Relaxed surfaces of FeHg3Cd8Te12 (P1)

Miller indices refer to the conventional cell with roughly a = 10.3 Å, b = 8.0 Å, c = 10.3 Å, alpha = 82.6°, beta = 84.2°, gamma = 82.6°. A slab's termination, or an adsorbate's site, needn't be the most stable one. Unless it was free, the lattice is the bulk crystal's, which may come from another functional.

A (10-1) slab (32 Cd, 4 Fe, 12 Hg and 48 Te atoms), relaxed in r2SCAN+rVV10 with the first 32 atoms held:
96
Lattice="15.8963 0 0 5.3668 14.9689 0 0 0 25.8927" pbc="T T F"
Te 3.954 8.373 11.667
Te 11.902 8.373 11.667
Cd 3.964 0.017 11.838
Cd 11.912 0.017 11.838
Te 1.311 0.97 11.817
Te 9.259 0.97 11.817
Cd 9.284 3.784 11.778
Cd 17.232 3.784 11.778
Te 6.62 4.682 11.817
Te 14.568 4.682 11.817
Cd 6.64 7.502 11.775
Cd 14.588 7.502 11.775
Cd 11.959 11.192 11.781
Cd 19.907 11.192 11.781
Te 9.324 12.173 11.798
Te 17.272 12.173 11.798
Cd 7.936 0.012 14.118
Cd 15.884 0.012 14.118
Hg 5.299 3.681 14.108
Hg 13.248 3.681 14.108
Te 2.66 4.689 14.091
Te 10.608 4.689 14.091
Cd 10.63 7.503 14.054
Cd 18.578 7.503 14.054
Te 7.971 8.451 14.076
Te 15.92 8.451 14.076
Hg 8.012 11.275 14.137
Hg 15.96 11.275 14.137
Te 5.328 12.162 14.072
Te 13.276 12.162 14.072
Te 5.242 0.866 14.23
Te 13.19 0.866 14.23
Te 1.252 0.927 6.958
Te 9.2 0.927 6.958
Te 6.519 4.614 6.979
Te 14.467 4.614 6.979
Te 9.206 12.11 6.975
Te 17.155 12.11 6.975
Te 3.84 8.284 7.233
Te 11.788 8.284 7.233
Hg 8.94 3.555 7.814
Hg 16.888 3.555 7.814
Cd 8.988 14.734 7.827
Cd 16.936 14.734 7.827
Cd 6.308 7.211 7.89
Cd 14.257 7.211 7.89
Hg 11.557 10.973 7.868
Hg 19.505 10.973 7.868
Hg 0.129 0.104 9.368
Hg 8.077 0.104 9.368
Cd 5.359 3.832 9.409
Cd 13.307 3.832 9.409
Cd 8.079 11.257 9.4
Cd 16.027 11.257 9.4
Fe 2.712 7.513 9.454
Fe 10.66 7.513 9.454
Te 5.351 1 9.59
Te 13.299 1 9.59
Te 2.698 4.865 9.562
Te 10.646 4.865 9.562
Te 8.161 8.407 9.566
Te 16.109 8.407 9.566
Te 5.417 12.216 9.56
Te 13.365 12.216 9.56
Te 1.5 0.923 16.329
Te 9.448 0.923 16.329
Te 6.713 4.741 16.332
Te 14.661 4.741 16.332
Te 4.056 8.48 16.31
Te 12.004 8.48 16.31
Te 9.359 12.356 16.364
Te 17.307 12.356 16.364
Fe 4.002 0.038 16.45
Fe 11.95 0.038 16.45
Cd 1.423 3.776 16.49
Cd 9.371 3.776 16.49
Hg 6.788 7.601 16.523
Hg 14.736 7.601 16.523
Cd 4.07 11.312 16.478
Cd 12.018 11.312 16.478
Cd 4.914 3.495 18.012
Cd 12.862 3.495 18.012
Cd 12.965 14.691 18.009
Cd 20.913 14.691 18.009
Cd 10.277 7.239 18.078
Cd 18.225 7.239 18.078
Cd 7.642 11.027 18.085
Cd 15.59 11.027 18.085
Te 5.138 0.812 18.667
Te 13.086 0.812 18.667
Te 2.559 4.614 18.915
Te 10.507 4.614 18.915
Te 7.911 8.405 18.942
Te 15.859 8.405 18.942
Te 5.228 12.09 18.91
Te 13.176 12.09 18.91

A (10-1) slab (32 Cd, 4 Fe, 12 Hg and 48 Te atoms), relaxed in r2SCAN+rVV10 with the first 32 atoms held:
96
Lattice="15.8963 0 0 5.3668 14.9689 0 0 0 25.9643" pbc="T T F"
Cd 10.632 7.501 11.734
Cd 18.58 7.501 11.734
Cd 7.938 0.01 11.797
Cd 15.886 0.01 11.797
Hg 5.301 3.679 11.788
Hg 13.249 3.679 11.788
Te 2.662 4.687 11.771
Te 10.61 4.687 11.771
Te 7.973 8.448 11.755
Te 15.921 8.448 11.755
Hg 8.013 11.272 11.816
Hg 15.961 11.272 11.816
Te 5.329 12.159 11.751
Te 13.278 12.159 11.751
Te 5.243 0.863 11.91
Te 13.192 0.863 11.91
Fe 3.963 0.015 14.063
Fe 11.911 0.015 14.063
Te 1.457 0.87 14.058
Te 9.405 0.87 14.058
Cd 1.354 3.7 14.057
Cd 9.302 3.7 14.057
Te 6.658 4.669 14.058
Te 14.607 4.669 14.058
Hg 6.644 7.496 14.054
Hg 14.592 7.496 14.054
Te 3.975 8.452 14.06
Te 11.923 8.452 14.06
Cd 11.939 11.272 14.057
Cd 19.888 11.272 14.057
Te 9.313 12.342 14.074
Te 17.261 12.342 14.074
Te 5.267 12.081 6.936
Te 13.213 12.085 6.935
Te 5.156 0.887 7.015
Te 13.102 0.883 7
Te 2.574 4.801 6.978
Te 10.526 4.799 6.979
Te 8.048 8.323 7.002
Te 15.999 8.331 7.003
Cd 4.912 3.532 7.778
Cd 12.865 3.526 7.772
Cd 7.655 10.965 7.775
Cd 15.601 10.973 7.778
Hg 12.929 14.703 7.792
Hg 20.873 14.702 7.783
Fe 10.221 7.212 7.895
Fe 18.17 7.214 7.895
Cd 1.411 3.877 9.349
Cd 9.364 3.868 9.349
Cd 4.096 11.253 9.349
Cd 12.043 11.256 9.348
Cd 4.006 0.084 9.444
Cd 11.974 0.088 9.444
Cd 6.746 7.535 9.354
Cd 14.69 7.541 9.35
Te 4.023 8.408 9.414
Te 11.968 8.412 9.414
Te 1.334 1.029 9.535
Te 9.296 1.023 9.537
Te 6.673 4.715 9.543
Te 14.616 4.721 9.54
Te 9.386 12.221 9.522
Te 17.337 12.22 9.527
Te 13.268 0.911 16.147
Te 5.332 0.951 16.122
Te 2.718 4.715 16.302
Te 10.674 4.703 16.303
Te 8.042 8.482 16.314
Te 15.978 8.493 16.316
Te 5.392 12.185 16.318
Te 13.334 12.193 16.316
Cd 0.072 0.049 16.425
Cd 8.015 0.052 16.434
Cd 13.34 3.749 16.434
Cd 5.39 3.78 16.444
Cd 8.087 11.315 16.447
Cd 16.032 11.329 16.446
Cd 2.745 7.543 16.465
Cd 10.705 7.532 16.467
Cd 8.991 14.718 17.948
Hg 8.906 3.483 18.048
Hg 16.858 3.471 18.044
Cd 6.281 7.244 18.047
Cd 14.243 7.212 18.044
Cd 16.919 14.736 17.995
Hg 11.588 10.945 18.076
Hg 19.529 10.955 18.077
Te 1.242 0.842 18.845
Te 9.157 0.854 18.862
Te 6.52 4.609 18.869
Te 14.464 4.575 18.864
Te 3.888 8.332 18.9
Te 11.857 8.322 18.898
Te 9.224 12.124 18.882
Te 17.161 12.127 18.888

A (111) slab (32 Cd, 4 Fe, 12 Hg and 48 Te atoms, net moment 0.6 μB), relaxed in r2SCAN+rVV10 with the first 36 atoms held:
96
Lattice="12.143 0 0 3.3777 22.6501 0 0 0 25.1584" pbc="T T F"
Cd 0.642 3.693 10.508
Hg 5.855 11.264 10.491
Cd 8.402 15.018 10.508
Hg 13.615 22.589 10.491
Cd 3.201 7.512 10.577
Cd 10.961 18.837 10.577
Te 10.977 10.506 11.496
Te 6.594 21.831 11.496
Te 5.815 2.93 11.665
Te 8.418 6.73 11.67
Te 13.575 14.256 11.665
Te 4.035 18.055 11.67
Cd 5.829 0.132 12.03
Hg 8.43 3.926 12.024
Cd 11.034 7.727 12.022
Cd 13.589 11.457 12.03
Hg 4.047 15.251 12.024
Cd 6.651 19.052 12.022
Te 1.491 3.132 13.129
Te 6.671 10.684 13.133
Te 9.252 14.457 13.129
Te 14.431 22.009 13.133
Te 3.991 6.991 13.251
Te 11.752 18.317 13.251
Cd 1.528 0.338 13.454
Hg 4.087 4.189 13.512
Cd 6.647 7.897 13.522
Cd 9.289 11.663 13.454
Hg 11.847 15.514 13.512
Cd 14.408 19.222 13.522
Te 12.049 7.168 14.602
Te 2.321 10.727 14.616
Te 7.666 18.493 14.602
Te 10.082 22.052 14.616
Te 9.308 3.331 14.654
Te 4.925 14.656 14.654
Te 6.467 2.496 6.981
Te 9.037 6.245 7
Te 2.076 13.816 7.002
Te 4.635 17.563 6.977
Te 11.491 10.128 7.239
Te 7.136 21.425 7.291
Cd 8.661 3.75 8.058
Hg 11.171 7.535 8.11
Cd 13.786 11.369 8.148
Cd 4.271 15.055 8.062
Hg 6.755 18.784 8.142
Cd 6.067 0.072 8.152
Te 4.769 6.434 8.567
Te 7.593 10.203 8.616
Te 12.526 17.767 8.562
Te 2.303 2.383 8.692
Te 10.033 13.759 8.663
Te 3.267 21.506 8.668
Cd 4.845 3.687 8.996
Cd 7.361 7.399 9.006
Cd 12.56 15 8.994
Cd 2.976 18.666 9.022
Fe 9.958 11.203 9.094
Fe 5.608 22.499 9.09
Te 10.155 2.742 10.181
Te 12.741 6.488 10.189
Te 3.201 10.307 10.195
Te 5.77 14.079 10.189
Te 8.36 17.826 10.199
Te 10.968 21.63 10.197
Cd 9.299 0.509 15.039
Cd 11.936 4.353 15.043
Fe 2.322 8.097 15.025
Cd 4.921 11.828 15.038
Cd 7.558 15.672 15.04
Fe 10.077 19.421 15.021
Cd 4.746 0.844 15.812
Cd 7.3 4.702 15.84
Hg 9.986 8.405 15.826
Cd 12.505 12.163 15.813
Cd 2.909 16.01 15.841
Hg 5.585 19.698 15.827
Te 9.963 11.174 16.237
Te 5.587 22.482 16.219
Te 4.863 3.549 16.344
Te 7.427 7.401 16.307
Te 3.023 18.715 16.304
Te 12.614 14.869 16.351
Hg 12.239 1.329 17.324
Cd 2.742 5.091 17.253
Cd 5.25 8.83 17.293
Hg 7.841 12.664 17.341
Cd 10.498 16.419 17.254
Cd 12.996 20.152 17.294
Te 2.761 7.786 17.624
Te 10.506 19.116 17.624
Te 9.794 0.192 17.815
Te 12.423 4.014 17.815
Te 5.402 11.518 17.821
Te 8.033 15.35 17.818

A (100) slab (32 Cd, 4 Fe, 12 Hg and 48 Te atoms, net moment 0.2 μB), relaxed in r2SCAN+rVV10 with the first 58 atoms held:
96
Lattice="12.143 0 0 3.4267 13.2936 0 0 0 34.6172" pbc="T T F"
Cd 11.03 2.414 11.411
Cd 6.672 9.061 11.411
Te 7.602 6.485 12.046
Te 15.387 13.131 12.046
Fe 6.73 1.192 12.258
Fe 2.372 7.839 12.258
Te 3.217 5.396 12.832
Te 11.001 12.043 12.832
Hg 10.238 6.634 13.058
Hg 5.879 13.281 13.058
Te 11.054 4.013 13.727
Te 6.696 10.66 13.727
Cd 5.829 5.346 13.922
Cd 13.613 11.993 13.922
Te 6.704 2.708 14.431
Te 14.489 9.355 14.431
Cd 1.528 4.166 14.745
Cd 9.313 10.812 14.745
Te 2.382 1.564 15.4
Te 10.166 8.21 15.4
Cd 9.287 2.881 15.602
Cd 4.929 9.528 15.602
Te 10.173 0.282 16.258
Te 5.815 6.929 16.258
Cd 5 1.658 16.42
Cd 12.785 8.305 16.42
Te 1.491 5.712 17.095
Te 9.276 12.358 17.095
Hg 0.645 0.408 17.309
Hg 8.43 7.055 17.309
Te 9.308 4.439 17.958
Te 4.95 11.085 17.958
Hg 4.087 5.844 18.212
Hg 11.872 12.491 18.212
Te 4.975 3.217 18.764
Te 12.76 9.864 18.764
Cd 11.92 4.596 19.027
Cd 7.562 11.243 19.027
Te 0.633 1.984 19.655
Te 8.418 8.631 19.655
Cd 7.559 3.311 19.863
Cd 3.201 9.958 19.863
Te 8.35 0.689 20.599
Te 3.991 7.336 20.599
Cd 3.249 2.118 20.703
Cd 11.034 8.764 20.703
Te 12.049 6.208 21.363
Te 7.69 12.855 21.363
Cd 11.006 0.854 21.529
Cd 6.647 7.5 21.529
Te 7.577 4.924 22.164
Te 3.219 11.571 22.164
Fe 2.348 6.278 22.377
Fe 10.133 12.925 22.377
Te 3.192 3.835 22.951
Te 10.977 10.482 22.951
Hg 10.213 5.074 23.177
Hg 5.855 11.72 23.177
Te 9.147 5.884 7.368
Te 4.963 12.434 7.652
Hg 1.006 1.591 8.436
Te 4.935 4.505 8.368
Te 12.635 11.188 8.4
Hg 4.365 6.95 9.147
Hg 8.68 0.333 9.228
Cd 10.955 6.421 9.194
Te 8.377 9.885 9.303
Cd 7.532 5.205 9.453
Cd 7.142 12.305 9.455
Te 12.751 3.892 9.647
Cd 3.009 11.644 9.604
Te 8.295 2.545 10.609
Cd 3.352 3.711 10.596
Te 3.94 9.114 10.612
Cd 10.847 10.344 10.569
Te 4.293 1.097 11.198
Te 12.068 7.827 11.254
Te 11.241 2.421 23.948
Te 6.843 9.043 23.965
Cd 5.726 3.964 24.059
Cd 13.533 10.562 24.061
Te 6.671 1.317 24.418
Te 2.32 7.883 24.501
Cd 9.524 9.236 24.958
Cd 9.304 0.851 25.094
Cd 1.886 2.381 25.077
Cd 4.964 7.422 25.198
Te 10.485 6.642 25.618
Te 5.767 12.951 25.73
Cd 8.491 12.881 25.841
Cd 13.252 5.936 26.067
Hg 8.002 5.765 26.274
Te 12.864 11.79 26.605
Te 5.418 5.096 26.68
Te 10.214 11.047 27.13
Te 2.186 3.911 27.395

A (100) slab (32 Cd, 4 Fe, 12 Hg and 48 Te atoms, net moment 0.9 μB), relaxed in r2SCAN+rVV10 with the first 58 atoms held:
96
Lattice="12.143 0 0 3.4267 13.2936 0 0 0 34.6172" pbc="T T F"
Cd 11.03 2.414 11.411
Cd 6.672 9.061 11.411
Te 7.602 6.485 12.046
Te 15.387 13.131 12.046
Fe 6.73 1.192 12.258
Fe 2.372 7.839 12.258
Te 3.217 5.396 12.832
Te 11.001 12.043 12.832
Hg 10.238 6.634 13.058
Hg 5.879 13.281 13.058
Te 11.054 4.013 13.727
Te 6.696 10.66 13.727
Cd 5.829 5.346 13.922
Cd 13.613 11.993 13.922
Te 6.704 2.708 14.431
Te 14.489 9.355 14.431
Cd 1.528 4.166 14.745
Cd 9.313 10.812 14.745
Te 2.382 1.564 15.4
Te 10.166 8.21 15.4
Cd 9.287 2.881 15.602
Cd 4.929 9.528 15.602
Te 10.173 0.282 16.258
Te 5.815 6.929 16.258
Cd 5 1.658 16.42
Cd 12.785 8.305 16.42
Te 1.491 5.712 17.095
Te 9.276 12.358 17.095
Hg 0.645 0.408 17.309
Hg 8.43 7.055 17.309
Te 9.308 4.439 17.958
Te 4.95 11.085 17.958
Hg 4.087 5.844 18.212
Hg 11.872 12.491 18.212
Te 4.975 3.217 18.764
Te 12.76 9.864 18.764
Cd 11.92 4.596 19.027
Cd 7.562 11.243 19.027
Te 0.633 1.984 19.655
Te 8.418 8.631 19.655
Cd 7.559 3.311 19.863
Cd 3.201 9.958 19.863
Te 8.35 0.689 20.599
Te 3.991 7.336 20.599
Cd 3.249 2.118 20.703
Cd 11.034 8.764 20.703
Te 12.049 6.208 21.363
Te 7.69 12.855 21.363
Cd 11.006 0.854 21.529
Cd 6.647 7.5 21.529
Te 7.577 4.924 22.164
Te 3.219 11.571 22.164
Fe 2.348 6.278 22.377
Fe 10.133 12.925 22.377
Te 3.192 3.835 22.951
Te 10.977 10.482 22.951
Hg 10.213 5.074 23.177
Hg 5.855 11.72 23.177
Te 9.14 5.891 7.367
Te 4.958 12.435 7.651
Hg 1.001 1.594 8.431
Te 4.933 4.507 8.366
Te 12.633 11.187 8.396
Hg 4.361 6.95 9.145
Hg 8.679 0.333 9.221
Cd 10.958 6.417 9.186
Te 8.374 9.888 9.302
Cd 7.531 5.207 9.455
Cd 7.139 12.308 9.454
Te 12.75 3.893 9.645
Cd 3.004 11.649 9.603
Te 8.295 2.543 10.606
Cd 3.351 3.713 10.594
Te 3.94 9.116 10.607
Cd 10.846 10.347 10.568
Te 4.292 1.099 11.196
Te 12.066 7.827 11.247
Te 11.179 2.459 23.908
Te 6.796 9.044 23.924
Cd 5.759 3.864 24.061
Cd 13.549 10.689 24.164
Te 6.636 1.214 24.487
Te 2.261 7.906 24.465
Cd 1.771 2.423 25.081
Cd 4.912 7.406 25.139
Cd 9.427 9.413 25.068
Cd 9.344 0.797 25.161
Te 10.438 6.737 25.515
Te 5.654 13.009 25.672
Cd 8.365 12.8 25.998
Cd 13.138 5.983 26.063
Hg 7.992 5.803 26.237
Te 5.408 5.104 26.631
Te 13.17 11.854 26.646
Te 9.903 10.957 27.308
Te 2.171 3.984 27.35

A (011) slab (16 Cd, 2 Fe, 6 Hg and 24 Te atoms), relaxed in r2SCAN+rVV10 with the first 17 atoms held:
48
Lattice="10.2383 0 0 -0.0291 12.143 0 0 0 26.7439" pbc="T T F"
Te 10.017 4.949 11.557
Te 4.79 10.988 11.722
Cd 5.897 1.46 11.839
Cd 0.804 7.564 11.875
Te 3.865 3.228 12.678
Te 8.959 9.273 12.683
Hg 4.837 5.866 12.98
Hg 10.036 11.871 12.985
Te 7.965 1.451 13.759
Te 2.867 7.697 13.825
Hg 8.978 4.069 14.043
Fe 3.852 10.142 14.048
Te 1.93 11.781 14.823
Te 6.911 5.8 14.895
Cd 2.847 2.296 15.127
Cd 7.898 8.421 15.144
Te 5.769 10.12 15.878
Te 9.343 5.522 7.121
Te 4.078 12.017 7.185
Hg 9.181 8.036 7.936
Te 2.801 3.909 8.076
Te 7.53 10.185 8.108
Fe 4.563 2.018 8.377
Cd 8.778 0.215 9.218
Cd 3.5 6.33 9.16
Te 6.963 2.35 9.41
Cd 8.04 5.001 9.447
Te 1.718 8.446 9.365
Cd 3.018 10.966 9.452
Te 0.932 0.536 10.532
Te 5.953 6.659 10.51
Cd 1.839 3.235 10.596
Cd 6.854 9.351 10.709
Te 0.811 4.045 16.066
Cd 7.14 0.472 16.225
Cd 2.042 6.613 16.256
Te 5.127 2.513 16.852
Te 10.18 8.579 16.857
Cd 0.799 11.362 17.373
Cd 5.876 5.294 17.464
Cd 9.341 3.074 18.013
Cd 4.21 9.177 17.961
Te 8.814 0.425 18.474
Hg 3.96 0.792 18.458
Hg 9.045 6.843 18.47
Te 3.658 6.559 18.556
Te 7.802 4.818 19.59
Te 2.67 10.913 19.558

A (011) slab (16 Cd, 2 Fe, 6 Hg and 24 Te atoms), relaxed in r2SCAN+rVV10 with the first 17 atoms held:
48
Lattice="10.2383 0 0 -0.0291 12.143 0 0 0 26.7439" pbc="T T F"
Te 10.017 4.949 11.557
Te 4.79 10.988 11.722
Cd 5.897 1.46 11.839
Cd 0.804 7.564 11.875
Te 3.865 3.228 12.678
Te 8.959 9.273 12.683
Hg 4.837 5.866 12.98
Hg 10.036 11.871 12.985
Te 7.965 1.451 13.759
Te 2.867 7.697 13.825
Hg 8.978 4.069 14.043
Fe 3.852 10.142 14.048
Te 1.93 11.781 14.823
Te 6.911 5.8 14.895
Cd 2.847 2.296 15.127
Cd 7.898 8.421 15.144
Te 5.769 10.12 15.878
Te 9.343 5.531 7.118
Te 4.108 12.011 7.195
Hg 9.266 8.044 7.972
Te 2.795 3.913 8.07
Te 7.553 10.158 8.104
Fe 4.566 2.026 8.37
Cd 8.761 0.212 9.204
Cd 3.513 6.328 9.155
Te 6.962 2.358 9.409
Cd 8.044 5.006 9.446
Te 1.739 8.454 9.372
Cd 3.004 10.999 9.461
Te 0.913 0.548 10.524
Te 5.955 6.658 10.511
Cd 1.843 3.24 10.598
Cd 6.856 9.353 10.707
Te 0.809 4.043 16.063
Cd 7.139 0.468 16.226
Cd 2.044 6.61 16.253
Te 5.128 2.514 16.849
Te 10.186 8.58 16.855
Cd 0.805 11.365 17.375
Cd 5.879 5.292 17.467
Cd 9.341 3.069 18.012
Cd 4.199 9.182 17.953
Te 8.814 0.422 18.473
Hg 3.962 0.793 18.455
Hg 9.052 6.841 18.464
Te 3.661 6.561 18.554
Te 7.808 4.818 19.588
Te 2.674 10.916 19.562
